Relaxed structures: InSe on PtS2

In the stack, the two sheets are strained by up to about 3% to share a cell.

The stack (In6Pt4S8Se6), relaxed in r2SCAN+rVV10:
24
Lattice="7.0004 0 0 -3.5002 6.0625 0 0 0 25.171" pbc="T T F"
S 0.003 2.02 6.985
S 3.5 2.021 6.986
S -1.753 5.05 6.986
S 1.747 5.055 6.986
Pt 3.497 0 8.246
Pt 6.999 0 8.244
Pt -1.749 3.029 8.244
Pt 1.75 3.033 8.244
S 1.743 1.018 9.503
S 5.243 1.004 9.507
S 0 4.044 9.511
S 3.511 4.038 9.497
Se 2.65 0.162 12.844
Se -0.852 2.198 12.839
Se 2.631 4.214 12.855
In 0.312 0.173 14.104
In 3.813 2.19 14.104
In 0.308 4.211 14.113
In 0.312 0.17 16.898
In 3.813 2.19 16.898
In 0.311 4.21 16.898
Se 2.645 0.17 18.159
Se -0.856 2.19 18.16
Se 2.646 4.211 18.158
